Relaxed surfaces of YSI (R-3m)

Miller indices refer to the conventional cell with roughly a = 4.4 Å, c = 32.0 Å. A slab's termination, or an adsorbate's site, needn't be the most stable one. Unless it was free, the lattice is the bulk crystal's, which may come from another functional.

A (0001) slab (2 I, 2 S and 2 Y atoms), relaxed in r2SCAN+rVV10:
6
Lattice="4.3992 0 0 -2.1996 3.8098 0 0 0 22.7641" pbc="T T F"
I 0 0 7.555
Y 0 2.54 9.569
S 2.2 1.27 10.363
S 0 2.54 12.401
Y 2.2 1.27 13.195
I 0 0 15.209

A (0001) slab (4 I, 4 S and 4 Y atoms), relaxed in r2SCAN+rVV10 with the first 6 atoms held:
12
Lattice="4.3992 0 0 -2.1996 3.8098 0 0 0 33.3961" pbc="T T F"
S 0 2.54 12.386
Y 2.2 1.27 13.148
I 0 0 15.114
I 0 2.54 18.282
Y 2.2 1.27 20.248
S 0 0 21.01
I 0 0 7.534
Y 0 2.54 9.549
S 2.2 1.27 10.334
S 2.2 1.27 23.062
Y 0 0 23.847
I 0 2.54 25.862
